Relaxed structures: MoS2 on ZrSeS

In the stack, the two sheets are strained by up to about 3% to share a cell.

The stack (Mo4S11Se3Zr3), relaxed in r2SCAN+rVV10:
21
Lattice="6.4096 0 0 -3.2048 5.5509 0 0 0 23.4639" pbc="T T F"
Se 4.273 0 6.986
Se 1.068 1.851 6.986
Se -2.137 3.701 6.987
Zr 0 0 8.619
Zr 3.204 1.85 8.618
Zr 0 3.7 8.618
S 2.137 0.003 10.018
S 5.341 1.85 10.024
S 2.136 3.698 10.021
S 0.314 2.02 13.36
S 3.513 2.02 13.358
S -1.294 4.791 13.367
S 1.911 4.799 13.363
Mo 0.31 0.17 14.908
Mo 3.514 0.171 14.908
Mo -1.292 2.943 14.908
Mo 1.913 2.947 14.908
S 0.311 2.021 16.454
S 3.515 2.021 16.454
S -1.292 4.796 16.455
S 1.913 4.797 16.454
